Relaxed surfaces of SSc4C2Br (P-6m2)

Miller indices refer to the conventional cell with roughly a = 3.5 Å, c = 12.5 Å. A slab's termination, or an adsorbate's site, needn't be the most stable one. Unless it was free, the lattice is the bulk crystal's, which may come from another functional.

A (0001) slab (2 Br, 4 C, 2 S and 8 Sc atoms), relaxed in r2SCAN:
16
Lattice="3.4622 0 0 0 5.9967 0 0 0 27.3685" pbc="T T F"
Br 1.731 5.083 7.58
Sc 1.731 0.925 9.632
Sc 0 4.051 9.561
C 1.731 2.982 10.62
C 0 5.987 10.693
Sc 0 2.004 11.932
Sc 1.731 4.967 11.98
S 1.731 0.986 13.677
S 0 3.984 13.692
Sc 0 1.969 15.389
Sc 1.731 5.003 15.436
C 1.731 2.989 16.676
C 0 5.98 16.748
Sc 0 3.924 17.736
Sc 1.731 1.052 17.807
Br 0 2.084 19.788

A (10-11) slab (4 Br, 8 C, 4 S and 16 Sc atoms), relaxed in r2SCAN with the first 13 atoms held:
32
Lattice="3.4622 0 0 1.7311 12.8239 0 0 0 27.5154" pbc="T T F"
C 3.462 7.778 11.584
Br 1.731 4.426 11.806
Sc 3.462 2.1 12.274
Sc 1.731 8.809 12.86
C 1.731 0.84 12.999
Sc 3.462 6.284 13.28
Sc 1.731 12.166 13.667
S 3.462 10.253 14.235
C 1.731 7.077 14.499
Br 3.462 3.725 14.721
Sc 1.731 1.399 15.189
Sc 3.462 8.108 15.775
C 3.462 0.139 15.914
Sc 3.462 7.675 7.616
Br 3.462 5.017 8.53
C 1.731 8.332 8.708
Sc 1.731 2.803 9.524
Sc 3.462 9.366 10.031
C 3.462 1.629 10.116
Sc 1.731 6.885 10.405
Sc 1.731 0.122 10.835
S 1.731 11 11.099
Sc 1.731 5.597 16.332
Sc 3.462 11.478 16.545
S 1.731 9.572 17.096
C 3.462 6.564 17.382
Br 1.731 2.873 17.838
Sc 3.462 0.679 18.108
Sc 1.731 7.55 18.626
C 3.462 12.131 18.676
Sc 1.731 10.744 19.354
S 3.462 8.874 20.081

A (0001) slab (1 Br, 2 C, 1 S and 4 Sc atoms), relaxed in r2SCAN with the first 3 atoms held:
8
Lattice="3.4622 0 0 -1.7311 2.9984 0 0 0 25.2165" pbc="T T F"
C 0 0 10.657
Sc 0 1.999 11.958
S 1.731 0.999 13.684
Br 0 1.999 7.628
Sc 1.731 0.999 9.473
Sc 0 1.999 15.403
C 0 0 16.741
Sc 1.731 0.999 17.752

A (10-12) slab (4 Br, 8 C, 4 S and 16 Sc atoms), relaxed in r2SCAN with the first 13 atoms held:
32
Lattice="3.4622 0 0 0 13.8356 0 0 0 27.4777" pbc="T T F"
C 0 5.909 11.51
Sc 0 11.059 11.769
S 1.731 9.071 11.921
Sc 0 4.092 12.854
Sc 1.731 6.648 12.975
Br 0 1.286 13.723
Sc 1.731 12.749 13.691
C 0 11.365 14.134
C 1.731 4.61 14.212
Sc 1.731 9.76 14.471
S 0 7.771 14.624
Sc 1.731 2.793 15.556
Sc 0 5.349 15.677
Sc 0 6.649 7.692
C 1.731 7.144 8.887
Sc 1.731 5.312 10.146
Sc 0 7.822 10.379
Br 1.731 2.506 10.695
Sc 0 0.154 11.141
C 1.731 12.685 11.453
Br 1.731 13.71 16.421
Sc 0 11.507 16.458
C 0 3.473 16.835
C 1.731 10.043 16.8
Sc 0 8.464 17.129
S 1.731 6.465 17.258
Sc 1.731 4.124 18.28
Sc 1.731 10.07 19.11
C 0 8.572 19.337
Br 0 12.158 19.342
Sc 1.731 7.091 19.709
S 0 5.092 19.989

A (10-12) slab (6 Br, 12 C, 6 S and 24 Sc atoms), relaxed in r2SCAN with the first 13 atoms held:
48
Lattice="3.4622 0 0 0 13.8356 0 0 0 32.8818" pbc="T T F"
C 1.731 4.61 14.212
Sc 1.731 9.76 14.471
S 0 7.771 14.624
Sc 1.731 2.793 15.556
Sc 0 5.349 15.677
Sc 0 11.45 16.393
Br 1.731 13.822 16.425
C 1.731 10.066 16.836
C 0 3.31 16.914
Sc 0 8.46 17.173
S 1.731 6.471 17.326
Sc 0 1.493 18.258
Sc 1.731 4.049 18.379
Sc 0 6.567 7.7
C 1.731 7.064 8.893
Sc 1.731 5.274 10.182
Sc 0 7.79 10.382
Br 1.731 2.5 10.701
Sc 0 0.192 11.193
C 0 5.87 11.544
C 1.731 12.763 11.569
S 1.731 9.182 11.73
Sc 0 11.136 11.918
Sc 0 4.046 12.865
Sc 1.731 6.59 13.015
Br 0 1.323 13.707
Sc 1.731 12.771 13.798
C 0 11.349 14.147
Sc 1.731 10.175 19.144
Br 0 12.526 19.147
C 1.731 1.999 19.597
C 0 8.77 19.555
Sc 1.731 7.202 19.885
S 0 5.187 19.988
Sc 0 2.757 21.031
Sc 1.731 0.165 21.076
Sc 0 8.92 21.877
Br 1.731 11.129 21.878
C 1.731 7.46 22.21
C 0 0.907 22.277
Sc 0 5.875 22.52
S 1.731 3.886 22.641
Sc 1.731 1.585 23.713
Sc 1.731 7.49 24.509
C 0 5.995 24.728
Br 0 9.571 24.769
Sc 1.731 4.527 25.105
S 0 2.54 25.412

A (20-23) slab (8 Br, 16 C, 8 S and 32 Sc atoms), relaxed in r2SCAN with the first 30 atoms held:
64
Lattice="3.4622 0 0 1.7311 26.5097 0 0 0 28.9773" pbc="T T F"
C 3.462 26.305 12.213
Sc 1.731 24.742 12.711
Br 3.462 16.237 12.831
Sc 1.731 7.731 12.95
Sc 1.731 13.873 13.041
C 1.731 19.593 12.979
Sc 3.462 5.176 13.091
S 3.462 22.779 13.066
C 3.462 12.541 13.623
Sc 1.731 10.979 14.122
Br 3.462 2.473 14.241
C 1.731 5.829 14.389
Sc 3.462 20.477 14.36
Sc 1.731 0.11 14.451
S 3.462 9.016 14.476
Sc 1.731 17.922 14.501
C 1.731 25.288 15.033
Sc 3.462 23.725 15.532
Br 1.731 15.219 15.651
Sc 3.462 6.714 15.771
C 3.462 18.575 15.799
Sc 1.731 4.158 15.911
Sc 3.462 12.856 15.861
S 1.731 21.762 15.886
C 1.731 11.524 16.443
Sc 3.462 9.961 16.942
Br 1.731 1.456 17.062
C 3.462 4.812 17.21
Sc 1.731 19.46 17.181
Sc 1.731 25.602 17.271
Sc 3.462 7.098 7.687
C 1.731 7.727 8.815
Sc 1.731 19.998 9.053
Br 1.731 17.231 9.656
Sc 3.462 8.609 10.21
C 3.462 20.521 10.216
Sc 1.731 6.083 10.298
Sc 3.462 14.884 10.387
C 1.731 13.65 10.842
Br 1.731 3.359 11.098
Sc 3.462 12.071 11.389
S 1.731 10.109 11.458
C 3.462 6.832 11.589
Sc 3.462 18.851 11.702
Sc 1.731 21.36 11.66
Sc 3.462 1.074 11.787
S 1.731 7.967 17.25
Sc 3.462 16.895 17.449
C 3.462 24.223 17.797
Sc 1.731 22.693 18.307
Sc 1.731 5.693 18.516
C 1.731 17.731 18.595
Sc 1.731 11.781 18.706
Br 3.462 13.997 18.665
S 3.462 20.739 18.653
C 3.462 10.346 19.11
Sc 1.731 8.857 19.619
Sc 3.462 18.561 19.951
Br 3.462 0.108 20.084
S 3.462 6.923 20.101
Sc 3.462 24.533 20.086
C 1.731 23.066 20.486
Sc 3.462 21.65 21.026
S 1.731 19.697 21.542

A (20-23) slab (12 Br, 24 C, 12 S and 48 Sc atoms), relaxed in r2SCAN with the first 30 atoms held:
96
Lattice="3.4622 0 0 1.7311 26.5097 0 0 0 34.6182" pbc="T T F"
C 1.731 25.288 15.033
Sc 3.462 23.725 15.532
Br 1.731 15.219 15.651
Sc 3.462 6.714 15.771
C 3.462 18.575 15.799
Sc 1.731 4.158 15.911
Sc 3.462 12.856 15.861
S 1.731 21.762 15.886
C 1.731 11.524 16.443
Sc 3.462 9.961 16.942
Br 1.731 1.456 17.062
C 3.462 4.812 17.21
Sc 1.731 19.46 17.181
S 1.731 7.998 17.297
Sc 3.462 16.904 17.322
Sc 1.731 25.602 17.271
C 3.462 24.27 17.854
Sc 1.731 22.707 18.352
Br 3.462 14.202 18.472
Sc 1.731 5.696 18.591
C 1.731 17.558 18.62
Sc 3.462 3.141 18.732
Sc 1.731 11.838 18.682
S 3.462 20.745 18.707
C 3.462 10.507 19.264
Sc 1.731 8.944 19.763
Br 3.462 0.438 19.882
C 1.731 3.794 20.03
Sc 3.462 18.442 20.001
Sc 3.462 24.585 20.092
Sc 3.462 7.105 7.702
C 1.731 7.724 8.835
Sc 1.731 19.937 9.041
Br 1.731 17.182 9.629
Sc 3.462 8.599 10.243
C 3.462 20.452 10.204
Sc 1.731 6.072 10.298
Sc 3.462 14.886 10.414
C 1.731 13.673 10.914
Br 1.731 3.367 11.102
S 1.731 10.127 11.434
Sc 3.462 12.085 11.438
C 3.462 6.801 11.592
Sc 1.731 21.327 11.649
Sc 3.462 18.824 11.719
Sc 3.462 1.125 11.827
C 3.462 26.415 12.33
Br 3.462 16.249 12.806
S 3.462 22.863 12.844
Sc 1.731 24.831 12.844
Sc 1.731 7.667 12.983
C 1.731 19.553 12.995
Sc 3.462 5.123 13.1
Sc 1.731 13.902 13.137
C 3.462 12.53 13.636
Sc 1.731 10.987 14.134
Br 3.462 2.505 14.216
C 1.731 5.813 14.379
S 3.462 9.022 14.426
Sc 3.462 20.432 14.376
Sc 1.731 0.145 14.548
Sc 1.731 17.891 14.533
S 3.462 6.986 20.086
Sc 1.731 15.867 20.129
C 1.731 23.241 20.672
Sc 3.462 21.722 21.17
Sc 3.462 4.682 21.367
Br 1.731 13.161 21.382
C 3.462 16.51 21.42
Sc 3.462 10.838 21.536
S 1.731 19.73 21.484
Sc 1.731 2.111 21.681
C 1.731 9.485 22.055
Sc 3.462 7.93 22.529
Br 3.462 25.836 22.735
C 3.462 2.976 22.808
Sc 1.731 17.418 22.765
S 1.731 5.981 22.862
Sc 1.731 23.644 22.965
Sc 3.462 14.852 23.089
C 3.462 22.226 23.454
Sc 1.731 20.682 23.927
Sc 1.731 3.801 24.159
C 1.731 15.709 24.207
Sc 1.731 9.759 24.319
Br 3.462 11.961 24.343
S 3.462 18.714 24.252
C 3.462 8.337 24.714
Sc 1.731 6.883 25.239
Sc 3.462 16.544 25.559
Sc 3.462 22.496 25.736
S 3.462 4.954 25.752
Br 1.731 24.591 25.78
C 1.731 21.03 26.111
Sc 3.462 19.61 26.637
S 1.731 17.664 27.154
